Relaxed surfaces of P2O3 (P-1)

Miller indices refer to the conventional cell with roughly a = 4.9 Å, b = 6.8 Å, c = 33.7 Å, alpha = 93.7°, beta = 92.1°, gamma = 90.0°. A slab's termination, or an adsorbate's site, needn't be the most stable one. Unless it was free, the lattice is the bulk crystal's, which may come from another functional.

A (001) slab (48 O and 32 P atoms), relaxed in r2SCAN+rVV10 with the first 60 atoms held:
80
Lattice="4.8957 0 0 0 6.8297 0 0 0 44.5638" pbc="T T F"
O 4.493 3.719 12.121
P 2.045 5.479 12.2
O 0.816 6.436 12.39
O 3.274 6.436 12.39
O 2.045 4.596 13.501
P 4.492 6.374 13.503
O 4.492 1.177 13.739
P 2.044 2.965 13.73
O 0.826 3.022 14.841
O 3.263 3.022 14.841
P 4.492 2.067 15.034
O 2.044 0.273 15.113
O 4.492 1.398 16.34
P 2.044 6.435 16.42
O 0.814 5.482 16.617
O 3.274 5.482 16.617
O 2.044 0.501 17.711
P 4.492 5.546 17.73
P 2.044 2.131 17.947
O 4.492 3.916 17.966
O 0.827 2.067 19.06
O 3.262 2.067 19.06
P 4.492 3.02 19.257
O 2.044 4.818 19.336
O 4.492 3.686 20.565
P 2.044 5.484 20.645
O 0.814 6.437 20.842
O 3.274 6.437 20.842
O 2.044 4.588 21.936
P 4.492 6.373 21.955
O 4.492 1.174 22.19
P 2.044 2.958 22.172
O 0.826 3.022 23.285
O 3.262 3.022 23.285
P 4.492 2.069 23.481
O 2.044 0.277 23.562
O 4.492 1.401 24.789
P 2.044 6.437 24.868
O 0.814 5.482 25.061
O 3.273 5.482 25.061
O 2.044 0.497 26.163
P 4.492 5.539 26.172
P 2.044 2.13 26.399
O 4.492 3.908 26.401
O 0.825 2.067 27.512
O 3.262 2.068 27.512
P 4.492 3.025 27.701
O 2.043 4.785 27.781
O 4.492 3.712 28.998
P 2.045 5.461 29.082
O 0.825 6.432 29.269
O 3.267 6.43 29.266
O 2.046 4.604 30.398
P 4.492 6.416 30.37
O 4.489 1.221 30.529
P 2.041 2.973 30.658
O 0.819 3.015 31.751
O 3.258 3.005 31.759
P 4.49 2.029 31.913
O 4.499 1.177 33.082
O 2.044 0.448 6.759
P 2.045 6.477 7.961
O 3.275 5.501 8.15
O 0.818 5.499 8.152
P 4.493 5.543 9.246
O 2.046 0.479 9.331
P 2.045 2.108 9.52
O 4.492 3.912 9.507
O 0.817 2.077 10.623
O 3.27 2.079 10.625
P 4.492 3.048 10.817
O 2.044 4.795 10.903
P 1.935 1.275 35.654
P 0.489 3.003 35.692
P 1.963 4.694 35.702
P 0.484 6.38 35.693
P 2.93 1.277 37.686
P 4.401 2.976 37.72
P 2.947 4.692 37.728
P 4.402 6.408 37.724

A (010) slab (96 O and 64 P atoms), relaxed in r2SCAN+rVV10 with the first 64 atoms held:
160
Lattice="4.8957 0 0 1.6276 33.5648 0 0 0 27.5729" pbc="T T F"
O 2.851 29.047 11.316
O 2.454 1.245 11.54
O 4.89 1.245 11.539
P 3.672 2.36 11.517
O 2.849 23.31 11.577
O 2.858 20.761 11.729
P 1.223 9.536 11.88
P 2.851 30.402 11.881
P 3.672 6.629 12.025
P 5.188 18.233 12.001
O 2.454 5.525 12.168
O 4.89 5.525 12.167
P 1.288 16.21 12.156
O 1.622 26.383 12.19
O 4.08 26.383 12.189
P 5.299 27.497 12.166
P 1.224 1.122 12.505
P 2.849 21.991 12.488
O 1.222 10.914 12.633
O 1.225 8.29 12.654
P 5.299 31.776 12.667
O 1.621 30.671 12.816
O 4.081 30.671 12.816
P 2.851 26.268 13.158
O 1.224 2.477 13.299
P 5.297 23.316 13.333
O 2.852 33.433 13.269
O 1.617 22.22 13.45
O 4.074 22.229 13.459
O 3.672 6.981 13.634
O 3.672 9.586 13.63
P 3.754 18.319 13.737
P 2.769 16.295 13.836
O 2.851 25.028 13.943
O 2.851 27.632 13.939
O 2.449 12.385 14.114
O 4.906 12.394 14.123
P 1.227 11.298 14.24
O 3.672 1.181 14.304
O 5.299 32.136 14.274
P 3.672 8.346 14.415
O 2.442 3.943 14.757
O 4.902 3.943 14.757
P 1.224 2.838 14.906
O 5.301 23.7 14.94
O 5.298 26.324 14.919
P 3.674 12.622 15.085
P 5.299 33.492 15.068
P 1.224 7.117 15.407
O 2.443 8.231 15.384
O 4.902 8.231 15.383
P 5.236 18.403 15.416
O 1.633 29.089 15.405
O 4.07 29.089 15.405
P 2.851 27.985 15.548
P 1.335 16.381 15.572
P 3.672 4.212 15.692
P 5.3 25.078 15.693
O 3.665 13.853 15.844
O 3.675 11.304 15.996
O 1.634 33.369 16.033
O 4.069 33.369 16.033
P 2.851 32.254 16.056
O 3.672 5.567 16.257
P 5.042 10.148 6.397
O 3.819 11.202 6.779
O 2.498 26.445 6.802
O 5.162 32.438 6.794
O 4.254 8.87 7.006
P 4.234 7.253 7.286
P 2.013 1.712 7.385
P 3.29 16.734 7.447
O 5.268 24.056 7.445
O 3.274 2.76 7.523
O 1.442 10.322 7.529
P 2.681 11.273 7.915
O 0.751 7.316 8.086
P 2.088 26.798 8.134
P 4.669 32.678 8.136
O 5.74 27.809 8.18
O 2.272 12.616 8.275
O 0.795 2.337 8.376
O 3.251 32.027 8.434
O 2.616 0.621 8.468
P 1.848 6.197 8.504
O 3.139 7.248 8.538
P 4.36 3.161 8.634
O 4.51 4.616 8.647
P 4.827 17.703 8.59
P 1.737 15.987 8.72
P 5.72 24.272 8.798
O 3.485 10.463 9.037
O 3.291 27.377 9.042
O 1.548 25.671 9.133
P 4.622 28.24 9.246
O 4.41 29.677 9.155
P 2.126 31.195 9.21
O 1.995 23.314 9.287
O 5.729 32.353 9.284
O 3.706 2.511 9.89
O 4.517 24.235 9.88
P 3.408 22.929 10.007
O 1.396 6.31 10.134
P 3.682 18.015 10.421
O 5.266 27.64 10.526
P 3.64 10.689 10.644
P 2.825 16.006 10.62
O 1.245 3.804 10.806
O 4.939 9.669 10.83
O 2.73 31.537 10.774
O 2.485 9.57 10.969
P 1.244 5.202 11.237
P 5.28 29.412 16.336
O 4.038 25.045 16.604
O 1.584 24.945 16.743
O 3.793 3.077 16.799
O 5.279 30.81 16.767
P 2.883 23.924 16.926
O 1.257 6.974 17.047
P 3.698 18.608 16.953
P 2.842 16.598 17.151
O 5.128 28.305 17.439
P 3.115 11.686 17.566
O 2.007 10.38 17.693
O 2.818 32.103 17.683
O 0.795 2.262 18.289
P 1.901 6.375 18.327
O 4.528 11.3 18.287
P 4.397 3.42 18.363
O 2.114 4.938 18.42
O 4.975 8.944 18.44
O 3.231 7.238 18.531
O 3.038 24.147 18.533
P 0.803 10.343 18.775
P 4.787 18.625 18.853
O 2.012 29.999 18.927
P 2.164 31.454 18.939
P 1.697 16.909 18.982
O 3.385 27.366 19.034
O 2.28 0.429 19.105
O 3.272 2.588 19.139
P 4.676 28.418 19.069
O 5.73 32.279 19.197
O 4.251 21.994 19.297
P 1.854 1.937 19.437
O 0.783 6.806 19.393
P 4.435 7.817 19.439
O 5.773 27.298 19.486
P 3.843 23.338 19.656
O 5.084 24.289 20.04
O 3.251 31.854 20.05
O 1.256 10.559 20.128
P 3.234 17.877 20.127
P 4.511 32.903 20.188
P 2.29 27.359 20.286
O 2.27 25.742 20.563
O 1.361 2.177 20.779
O 4.025 8.171 20.771
O 2.706 23.411 20.793
P 1.482 24.464 21.172
